Relaxed structures from a DFT study of interstitial H near the interface of amorphous SiO2 on amorphous InGaZnO4

They can include metastable forms and reference structures, such as a clean host or a free molecule. Learned potentials proposed many of the starting structures, and made any amorphous part.

A periodic cell (Ga20HIn20O150Si35Zn20, charge -1), relaxed in HSE06:
246
Lattice="11 0 0 0 11 0 0 0 26.3236" pbc="T T T"
O 6.51 4.472 0.135
Si 9.309 9.995 0.094
O 7.622 9.929 0.201
O 9.88 0.442 0.296
O 7.004 1.805 0.366
Zn 9.029 2.062 0.436
H 3.48 5.104 0.533
O 1.462 7.626 0.491
O 4.592 2.689 0.642
Zn 0.325 5.872 0.603
Ga 6.275 0.175 0.703
O 1.918 2.602 0.719
In 5.084 5.914 0.861
O 2.315 10.572 0.859
O 9.378 6.058 1.074
O 6.522 7.442 1.084
O 9.92 8.998 1.236
Zn 3.24 3.788 1.732
In 8.442 7.619 1.912
O 9.18 3.169 2.035
Ga 0.875 8.706 1.973
In 1.954 1.081 2.194
O 0.96 4.843 2.187
O 6.011 10.776 2.459
Ga 10.737 3.635 2.845
O 4.452 5.441 2.806
Zn 4.569 9.406 2.761
O 2.713 8.464 2.877
O 0.747 10.288 3.093
Zn 7.925 2.438 3.218
O 10.991 7.503 3.159
O 6.099 2.88 3.261
O 0.522 2.067 3.402
O 3.179 2.565 3.383
O 3.511 10.954 3.431
O 8.124 8.566 3.714
Zn 3.694 6.993 3.79
Zn 7.392 10.332 3.843
Ga 5.661 4.556 3.865
Zn 0.851 5.905 3.877
In 5.031 1.266 3.983
O 7.11 5.671 3.994
O 8.557 0.878 4.177
Ga 2.212 9.87 4.17
O 5.144 8.261 4.321
O 10.358 4.512 4.516
In 10.626 0.647 4.645
In 9.94 8.163 4.802
O 2.419 6.171 4.985
Zn 6.835 7.417 4.95
Ga 2.518 2.224 5.097
O 6.191 10.976 5.269
O 1.702 0.582 5.408
In 8.467 4.95 5.41
O 4.799 4.619 5.513
O 7.284 3.249 5.735
O 2.577 9.043 5.737
O 10.497 9.872 5.709
O 4.202 1.885 5.869
O 8.615 6.973 5.921
Zn 5.077 9.38 5.973
O 1.869 3.569 6.234
O 0.184 7.057 6.159
In 7.882 1.293 6.318
O 10.064 1.881 6.306
Zn 10.88 3.659 6.329
Ga 3.157 4.98 6.302
Ga 1.899 7.528 6.529
Ga 5.677 3.595 6.808
O 6.235 7.991 6.983
O 9.463 4.806 7.346
In 1.972 10.509 7.255
O 2.975 6.373 7.485
Ga 9.993 6.673 7.54
O 8.146 10.568 7.455
Ga 4.466 1.016 7.576
O 6.084 1.868 7.634
Zn 10.013 9.882 7.585
O 4.257 10.188 7.554
O 6.567 4.969 7.798
O 3.976 3.893 7.921
Ga 7.529 8.897 7.905
O 2.734 1.263 8.2
O 1.615 8.656 8.231
Zn 10.325 1.681 8.33
O 9.217 8.189 8.31
Zn 5.72 6.677 8.445
O 0.292 0.013 8.452
O 8.457 2.247 8.474
Ga 2.384 3.021 8.474
Ga 7.973 4.049 8.629
O 0.556 3.275 8.737
O 0.341 6.215 8.837
Ga 6.776 1.498 9.411
In 2.296 6.981 9.422
O 4.358 7.66 9.529
O 6.831 9.146 9.606
O 5.011 0.725 9.727
Ga 10.784 4.7 9.66
In 4.73 9.65 9.686
Zn 4.818 4.097 9.829
O 6.607 3.313 9.966
O 8.954 4.871 9.981
Zn 0.922 9.639 9.982
O 3.107 3.023 10.271
O 6.322 6.18 10.49
O 3.511 5.569 10.592
O 7.66 0.731 10.837
O 2.852 10.125 10.769
In 8.342 9.709 10.888
O 10.311 10.333 10.871
In 3.178 1.123 11.018
O 1.401 7.993 11.128
O 0.546 4.959 11.333
Ga 7.949 5.834 11.258
Ga 4.792 6.743 11.348
O 9.784 2.48 11.466
Zn 2.381 4.289 11.544
O 9.011 7.255 11.705
In 7.754 2.658 11.808
Ga 10.608 0.875 11.868
O 1.303 1.565 12.02
O 4.746 8.477 12.104
O 5.748 2.492 12.394
In 0.142 6.891 12.362
Zn 10.592 3.815 12.624
O 7.62 4.619 12.606
In 2.7 8.91 12.738
O 7.577 9.479 12.804
O 3.633 1.13 13.096
O 4.584 5.695 13.1
O 9.95 0.024 13.438
O 2.208 6.843 13.412
O 2.477 4.155 13.479
Zn 8.527 7.911 13.537
Ga 5.765 9.191 13.545
Si 5.142 1.531 13.576
O 5.95 0.123 13.696
Zn 7.93 0.195 13.742
O 10.262 5.474 13.662
O 10.421 8.367 13.729
O 1.387 10.113 13.796
In 5.98 4.212 13.909
Si 3.136 5.608 13.916
In 1.931 2.043 14.023
O 8.254 2.084 14.022
O 10.887 2.676 14.169
Si 10.852 9.857 14.175
O 6.701 7.786 14.442
O 4.101 9.215 14.539
O 5.14 2.534 14.813
Si 9.492 2.532 14.988
Si 9.785 5.432 15.201
O 8.687 6.623 15.434
O 6.374 5.314 15.528
O 3.438 5.621 15.505
O 9.115 4.008 15.554
Si 7.044 6.728 15.64
O 10.364 10.006 15.732
O 2.098 1.957 16.002
O 0.069 5.668 16.135
Si 4.081 9.681 16.1
O 9.745 1.532 16.228
O 5.381 10.615 16.303
O 2.761 10.476 16.55
O 7.898 10.783 16.485
Si 9.506 10.999 16.668
Si 3.611 5.107 17.033
O 4.399 3.723 17.103
O 6.699 7.376 17.075
O 4.277 8.442 17.1
Si 2.474 0.958 17.175
Si 6.516 0.19 17.268
O 6.311 1.782 17.459
O 2.114 4.956 17.65
Si 0.598 5.509 17.637
Si 5.301 7.48 17.886
O 3.783 1.4 18.038
Si 4.951 2.514 17.989
O 4.482 6.101 17.973
O 9.918 10.747 18.198
O 1.287 0.854 18.268
O 0.567 7 18.273
O 10.607 4.544 18.48
O 6.481 10.506 18.73
Si 10.918 0.68 19.071
O 10.116 2.066 19.264
O 5.755 8.056 19.336
O 5.313 3.075 19.469
O 2.587 8.159 19.568
Si 10.336 3.578 19.745
Si 1.168 7.39 19.705
Si 5.893 9.579 19.905
O 4.374 9.954 20.342
O 0.2 0.014 20.505
O 3.085 3.935 20.541
O 1.408 6.035 20.532
O 0.168 8.379 20.497
O 9.064 4.076 20.623
O 0.614 3.56 20.716
Si 4.673 3.82 20.735
Si 3.316 8.85 20.846
O 5.196 5.347 20.897
Si 1.752 4.591 21.139
O 6.786 9.749 21.224
Si 0.585 9.701 21.348
O 3.978 7.657 21.723
O 2.169 9.623 21.677
O 4.981 2.995 22.082
Si 4.949 6.419 22.081
Si 8.766 3.966 22.211
O 6.395 7.006 22.414
O 7.566 2.934 22.478
O 1.857 4.803 22.728
O 6.092 0.778 22.818
O 10.828 9.709 22.751
Si 6.798 10.33 22.752
O 8.373 5.392 22.862
O 8.839 7.978 22.858
Si 6.145 2.369 23.004
O 10.122 3.557 22.975
O 8.373 10.562 23.103
Si 7.765 6.838 23.212
O 4.313 5.613 23.356
Si 9.421 9.383 23.43
O 6.136 9.322 23.788
Si 2.849 5.178 23.938
O 5.882 2.783 24.538
Si 10.498 3.642 24.549
O 2.308 6.519 24.685
O 0.662 2.549 24.78
O 2.92 3.831 24.849
O 7.464 6.815 24.817
O 2.7 9.278 25.022
O 9.652 9.264 25.012
O 2.869 1.057 25.06
O 10.765 5.107 25.181
O 9.059 3.294 25.288
Si 2.154 2.49 25.44
In 6.124 8.496 25.609
Si 2.65 7.772 25.667
In 8.42 5.217 25.842
Si 3.175 10.638 25.829
O 4.214 7.571 26.137
O 4.811 10.447 26.147
Si 5.917 2.953 26.157

A periodic cell (Ga20HIn20O150Si35Zn20, charge -1), relaxed in HSE06:
246
Lattice="11 0 0 0 11 0 0 0 26.3236" pbc="T T T"
Si 9.311 10.084 0.09
O 6.799 4.678 0.194
O 7.605 9.943 0.195
O 9.71 0.587 0.26
O 6.687 1.953 0.383
O 1.529 7.495 0.452
Zn 8.815 2.174 0.563
O 4.581 3.79 0.562
Ga 6.273 0.202 0.711
Zn 0.783 5.637 0.651
O 2.164 2.465 0.76
O 2.097 10.466 0.788
In 5.244 5.922 0.917
O 9.993 9.102 1.21
O 5.98 7.915 1.332
O 10.047 5.306 1.669
In 8.209 7.754 1.69
Ga 0.887 8.681 1.889
Zn 3.135 3.771 2.024
In 1.939 0.959 2.238
H 10.158 6.109 2.222
O 9.091 2.985 2.264
O 1.381 4.668 2.309
O 6.146 10.838 2.478
Zn 4.85 9.192 2.583
O 4.397 5.392 2.732
Ga 10.72 3.659 2.794
O 2.707 8.315 2.793
O 0.032 7.373 3.057
O 0.809 10.19 3.144
O 6.012 2.789 3.241
O 0.499 2.029 3.32
O 3.62 10.762 3.26
O 3.213 2.388 3.456
Zn 7.855 2.391 3.518
O 8.145 8.537 3.626
Ga 5.626 4.476 3.818
Zn 3.732 6.959 3.781
Zn 0.956 5.854 3.932
Zn 7.448 10.289 3.898
In 5.037 1.11 4.003
O 7.069 5.585 3.961
Ga 2.36 9.688 4.059
O 8.601 0.788 4.329
O 5.179 8.184 4.322
O 10.444 4.513 4.496
In 10.704 0.612 4.644
In 9.977 8.131 4.676
Zn 6.885 7.371 4.881
O 2.508 6.138 5.02
Ga 2.6 2.181 5.195
In 8.5 4.916 5.341
O 6.192 10.863 5.301
O 1.774 0.556 5.404
O 4.811 4.54 5.48
O 7.361 3.157 5.639
O 2.665 9 5.704
O 10.494 9.813 5.672
O 8.659 6.937 5.815
O 4.294 1.842 5.923
Zn 5.089 9.296 5.986
O 0.238 7.037 6.083
O 10.166 1.85 6.324
O 1.924 3.548 6.278
Zn 10.926 3.636 6.3
Ga 3.225 4.955 6.348
In 7.984 1.232 6.387
Ga 1.95 7.502 6.52
Ga 5.715 3.5 6.748
O 6.275 7.936 6.997
In 2.035 10.477 7.223
O 9.493 4.776 7.284
O 3.055 6.373 7.496
Ga 10.041 6.634 7.459
O 8.195 10.529 7.547
Ga 4.535 0.962 7.646
O 6.168 1.82 7.628
Zn 10.066 9.808 7.553
O 4.281 10.138 7.581
O 6.606 4.896 7.722
O 4.03 3.869 7.925
Ga 7.561 8.845 7.922
O 2.776 1.239 8.212
O 1.64 8.62 8.184
Zn 10.411 1.648 8.333
O 9.252 8.116 8.261
Zn 5.712 6.623 8.405
O 0.342 10.956 8.426
O 8.529 2.223 8.47
Ga 2.426 3.003 8.473
Ga 8.011 4.024 8.593
O 0.599 3.246 8.773
O 0.39 6.168 8.767
Ga 6.849 1.469 9.41
In 2.308 6.971 9.413
O 4.375 7.642 9.537
Ga 10.808 4.691 9.642
O 6.866 9.092 9.628
O 5.062 0.704 9.701
In 4.771 9.622 9.71
Zn 4.866 4.087 9.832
O 6.659 3.289 9.946
O 8.973 4.888 9.934
Zn 0.942 9.644 9.957
O 3.152 3.017 10.274
O 6.297 6.109 10.453
O 3.503 5.561 10.588
O 2.877 10.12 10.768
O 10.327 10.344 10.847
O 7.689 0.715 10.868
In 8.373 9.679 10.897
In 3.185 1.116 11.006
O 1.392 8.001 11.099
Ga 7.948 5.831 11.214
O 0.546 4.976 11.323
Ga 4.788 6.736 11.33
O 9.787 2.506 11.451
Zn 2.382 4.281 11.53
O 8.989 7.266 11.68
Ga 10.604 0.892 11.839
In 7.757 2.672 11.804
O 1.304 1.573 11.997
O 4.75 8.472 12.103
In 0.137 6.904 12.345
O 5.744 2.51 12.376
Zn 10.586 3.839 12.617
O 7.621 4.641 12.589
In 2.696 8.918 12.731
O 7.567 9.469 12.802
O 3.629 1.149 13.085
O 4.575 5.707 13.099
O 9.943 0.039 13.403
O 2.197 6.86 13.393
O 2.462 4.173 13.47
Zn 8.506 7.896 13.537
Ga 5.753 9.203 13.548
Si 5.139 1.55 13.561
O 5.941 0.136 13.67
Zn 7.92 0.207 13.671
O 10.252 5.496 13.659
O 10.4 8.377 13.697
O 1.37 10.114 13.788
In 5.981 4.234 13.9
Si 3.123 5.625 13.909
In 1.921 2.062 14
O 8.24 2.089 13.994
Si 10.829 9.867 14.15
O 10.873 2.687 14.155
O 6.678 7.806 14.459
O 4.081 9.243 14.539
O 5.145 2.553 14.799
Si 9.473 2.537 14.965
Si 9.758 5.439 15.193
O 8.662 6.633 15.429
O 9.081 4.012 15.524
O 6.35 5.332 15.529
O 3.4 5.659 15.503
Si 7.018 6.746 15.653
O 10.31 10.009 15.697
O 2.109 2.004 15.974
O 0.028 5.654 16.148
Si 4.056 9.723 16.099
O 9.715 1.536 16.205
O 5.352 10.666 16.288
O 7.864 10.792 16.526
O 2.736 10.52 16.556
Si 9.474 0.004 16.653
Si 3.575 5.153 17.034
O 4.372 3.773 17.093
O 6.676 7.39 17.093
O 4.266 8.496 17.112
Si 2.457 1.014 17.163
Si 6.477 0.231 17.273
O 6.291 1.829 17.436
O 2.08 4.993 17.658
Si 0.547 5.502 17.654
Si 5.278 7.524 17.902
O 3.764 1.452 18.034
Si 4.936 2.563 17.971
O 4.442 6.152 17.976
O 1.247 0.96 18.235
O 9.926 10.752 18.17
O 0.476 6.988 18.297
O 10.574 4.52 18.501
O 6.386 10.574 18.747
Si 10.892 0.715 19.046
O 10.027 2.06 19.287
O 5.323 3.127 19.445
O 5.729 8.116 19.352
O 2.496 8.124 19.596
Si 1.067 7.373 19.734
Si 10.306 3.562 19.779
Si 5.799 9.648 19.923
O 4.256 9.959 20.326
O 0.223 0.023 20.454
O 3.097 4.033 20.459
O 0.077 8.38 20.516
O 1.279 6.011 20.567
O 0.634 3.473 20.68
Si 4.679 3.891 20.696
O 9.112 4.117 20.729
O 5.23 5.406 20.875
Si 3.233 8.835 20.858
Si 1.725 4.559 21.093
Si 0.516 9.716 21.335
O 6.645 9.901 21.265
O 3.928 7.658 21.727
O 2.087 9.584 21.713
O 4.956 3.069 22.053
Si 4.92 6.436 22.084
Si 8.764 4.062 22.316
O 7.544 3.04 22.539
O 6.324 7.059 22.501
O 1.83 4.67 22.685
O 10.708 9.817 22.701
Si 6.672 10.45 22.808
O 8.36 5.5 22.918
O 8.75 8.062 22.905
O 6.032 0.926 22.963
Si 6.102 2.524 23.047
O 10.079 3.625 23.143
O 8.249 10.626 23.171
O 4.257 5.564 23.299
Si 7.699 6.91 23.31
Si 9.338 9.471 23.441
O 5.935 9.459 23.81
Si 2.808 5.102 23.875
O 5.806 3.07 24.546
O 2.199 6.451 24.557
Si 10.444 3.715 24.721
O 2.848 3.798 24.851
O 7.375 6.971 24.905
O 2.811 0.99 25.049
O 0.581 2.585 24.983
O 2.779 9.164 25.025
O 9.675 9.373 25.005
O 10.832 5.191 25.312
Si 2.128 2.442 25.47
O 9.044 3.516 25.536
Si 2.65 7.629 25.577
In 5.967 8.535 25.58
Si 3.087 10.566 25.843
O 4.194 7.211 25.943
Si 5.937 3.315 26.144
In 8.708 5.571 26.262
O 4.708 10.452 26.276

A periodic cell (Ga20HIn20O150Si35Zn20, net moment 1 μB), relaxed in HSE06:
246
Lattice="11 0 0 0 11 0 0 0 26.3236" pbc="T T T"
O 6.777 4.526 0.031
Si 9.383 10.079 0.06
O 7.702 10.009 0.169
O 9.941 0.531 0.276
O 6.988 1.828 0.393
O 4.713 3.076 0.371
O 1.519 7.591 0.522
Zn 9.042 2.114 0.558
Zn 0.378 5.916 0.609
Ga 6.334 0.157 0.731
O 2.079 2.658 0.787
O 2.306 10.595 0.877
In 5.367 5.967 0.984
O 9.478 6.091 1.055
O 6.656 7.601 1.114
O 10.02 9.079 1.194
In 8.599 7.684 1.904
Ga 0.872 8.725 1.993
O 9.024 3.222 2.136
In 1.905 1.074 2.242
Zn 2.712 4.007 2.232
O 0.906 4.835 2.263
O 6.003 10.776 2.471
O 4.178 5.332 2.676
Zn 4.558 9.398 2.763
Ga 10.599 3.647 2.913
O 2.642 8.483 2.89
O 0.726 10.308 3.127
O 5.939 2.825 3.18
O 10.889 7.526 3.151
O 0.383 2.046 3.32
Zn 7.804 2.482 3.392
O 3.49 10.949 3.437
O 3.046 2.552 3.506
O 8.101 8.575 3.7
Ga 5.475 4.495 3.789
Zn 3.586 6.989 3.765
Zn 7.357 10.323 3.867
O 6.928 5.607 3.953
Zn 0.67 5.954 4.029
In 5.008 1.21 4.061
O 8.509 0.865 4.225
Ga 2.186 9.883 4.205
O 5.067 8.208 4.295
O 10.259 4.528 4.552
In 10.59 0.644 4.658
In 9.861 8.197 4.839
Zn 6.771 7.397 4.87
O 2.354 6.136 4.97
Ga 2.511 2.2 5.244
O 6.132 10.894 5.297
O 1.675 0.569 5.437
In 8.307 4.941 5.427
O 4.695 4.559 5.467
O 7.215 3.156 5.614
O 2.569 9.024 5.749
O 10.51 9.868 5.74
O 4.212 1.877 5.944
O 8.521 6.955 5.86
Zn 5.005 9.317 6.004
O 0.132 7.019 6.121
O 10.049 1.863 6.325
O 1.809 3.567 6.304
Ga 3.101 4.984 6.316
In 7.877 1.262 6.366
Zn 10.805 3.657 6.369
Ga 1.837 7.535 6.553
Ga 5.589 3.518 6.759
O 6.184 7.966 6.993
O 9.391 4.794 7.316
In 1.951 10.488 7.29
O 2.948 6.388 7.474
Ga 9.962 6.627 7.536
O 8.135 10.526 7.464
O 6.081 1.837 7.638
Zn 9.998 9.847 7.62
O 4.202 10.152 7.597
Ga 4.459 0.971 7.69
O 6.543 4.914 7.689
O 3.944 3.896 7.922
Ga 7.486 8.866 7.913
O 2.695 1.266 8.198
O 1.535 8.623 8.214
O 9.179 8.139 8.271
Zn 10.306 1.659 8.366
Zn 5.669 6.631 8.41
O 8.437 2.239 8.466
Ga 2.341 3.025 8.478
O 0.269 10.991 8.483
Ga 7.917 4.038 8.626
O 0.509 3.255 8.764
O 0.323 6.165 8.801
Ga 6.762 1.5 9.421
In 2.259 6.969 9.426
O 4.321 7.641 9.522
O 6.816 9.143 9.623
O 4.982 0.719 9.709
Ga 10.745 4.683 9.68
In 4.718 9.621 9.743
Zn 4.78 4.085 9.839
O 6.577 3.319 9.95
O 8.914 4.884 9.953
Zn 0.882 9.643 10.017
O 3.074 3.017 10.269
O 6.288 6.159 10.445
O 3.474 5.559 10.587
O 7.63 0.739 10.845
O 2.823 10.123 10.771
In 8.311 9.72 10.92
O 10.276 10.35 10.895
In 3.125 1.122 11.026
O 1.367 7.993 11.115
Ga 7.916 5.843 11.241
O 0.513 4.971 11.338
Ga 4.767 6.737 11.326
O 9.755 2.497 11.469
Zn 2.344 4.285 11.544
O 8.976 7.265 11.697
In 7.729 2.658 11.83
Ga 10.574 0.892 11.895
O 1.27 1.584 12.026
O 4.74 8.493 12.072
O 5.717 2.502 12.373
In 0.116 6.905 12.368
Zn 10.557 3.833 12.636
O 7.594 4.631 12.591
In 2.688 8.912 12.745
O 7.568 9.5 12.838
O 3.607 1.138 13.089
O 4.573 5.711 13.075
O 2.196 6.858 13.398
O 9.927 0.041 13.465
O 2.463 4.172 13.474
Zn 8.509 7.911 13.541
Ga 5.753 9.197 13.537
Si 5.117 1.542 13.56
O 5.928 0.136 13.687
O 10.247 5.491 13.67
O 10.401 8.381 13.727
Zn 7.906 0.205 13.822
O 1.37 10.122 13.778
In 5.96 4.226 13.905
Si 3.129 5.625 13.9
In 1.915 2.066 14.026
O 8.237 2.108 14.042
O 10.87 2.691 14.17
Si 10.841 9.868 14.18
O 6.668 7.763 14.409
O 4.09 9.216 14.529
O 5.121 2.545 14.795
Si 9.483 2.554 15.004
Si 9.78 5.46 15.214
O 8.673 6.645 15.43
O 6.375 5.309 15.53
O 3.453 5.643 15.482
O 9.124 4.032 15.576
Si 7.027 6.733 15.625
O 10.387 10.018 15.746
O 2.105 1.992 15.998
O 0.067 5.721 16.139
Si 4.073 9.685 16.093
O 9.746 1.549 16.237
O 5.394 10.591 16.293
O 7.911 10.788 16.45
O 2.767 10.506 16.533
Si 9.518 0.012 16.669
Si 3.631 5.115 17.005
O 6.681 7.407 17.046
O 4.415 3.73 17.063
O 4.246 8.447 17.099
Si 6.529 0.185 17.247
Si 2.479 0.986 17.165
O 6.319 1.777 17.424
O 2.135 4.96 17.619
Si 0.626 5.524 17.625
Si 5.29 7.491 17.869
O 3.792 1.421 18.03
Si 4.969 2.525 17.952
O 4.494 6.1 17.959
O 1.284 0.887 18.249
O 9.912 10.774 18.206
O 0.612 6.991 18.31
O 10.657 4.535 18.458
O 6.514 10.509 18.713
Si 10.926 0.704 19.069
O 10.12 2.085 19.297
O 5.761 8.058 19.317
O 5.354 3.113 19.419
O 2.639 8.133 19.601
Si 10.397 3.598 19.739
Si 1.208 7.386 19.74
Si 5.927 9.577 19.883
O 4.417 9.965 20.342
O 0.247 0.033 20.493
O 3.144 3.987 20.526
O 0.214 8.399 20.507
O 9.172 4.187 20.633
O 1.421 6.051 20.614
O 0.684 3.547 20.703
Si 4.732 3.86 20.688
O 5.261 5.381 20.88
Si 3.368 8.859 20.858
Si 1.801 4.588 21.151
O 6.832 9.712 21.201
Si 0.64 9.729 21.338
O 2.221 9.643 21.679
O 4.042 7.681 21.754
O 5.056 3.023 22.028
Si 5.01 6.434 22.077
Si 8.855 3.997 22.202
O 7.667 2.933 22.358
O 6.463 7 22.425
O 6.15 0.788 22.723
O 10.888 9.757 22.745
Si 6.838 10.327 22.712
O 1.922 4.725 22.759
O 8.924 7.993 22.831
Si 6.25 2.373 22.881
O 8.445 5.386 22.944
O 10.186 3.538 22.989
O 8.407 10.566 23.074
Si 7.842 6.867 23.207
O 4.363 5.607 23.345
Si 9.48 9.414 23.405
O 6.151 9.365 23.78
Si 2.906 5.188 23.936
O 6.062 2.808 24.428
Si 10.546 3.602 24.562
O 2.356 6.511 24.698
O 0.723 2.53 24.823
O 7.568 6.905 24.814
O 2.976 3.873 24.948
O 9.716 9.324 24.99
O 2.933 1.08 25.125
O 2.774 9.254 25.083
O 10.838 5.084 25.177
O 9.136 3.268 25.33
Si 2.181 2.488 25.499
In 6.189 8.515 25.591
In 8.617 5.307 25.736
Si 2.718 7.741 25.709
Si 3.211 10.634 25.875
Si 6.186 3.054 26.005
H 4.113 3.526 26.069
O 4.273 7.479 26.186
O 4.841 10.464 26.191
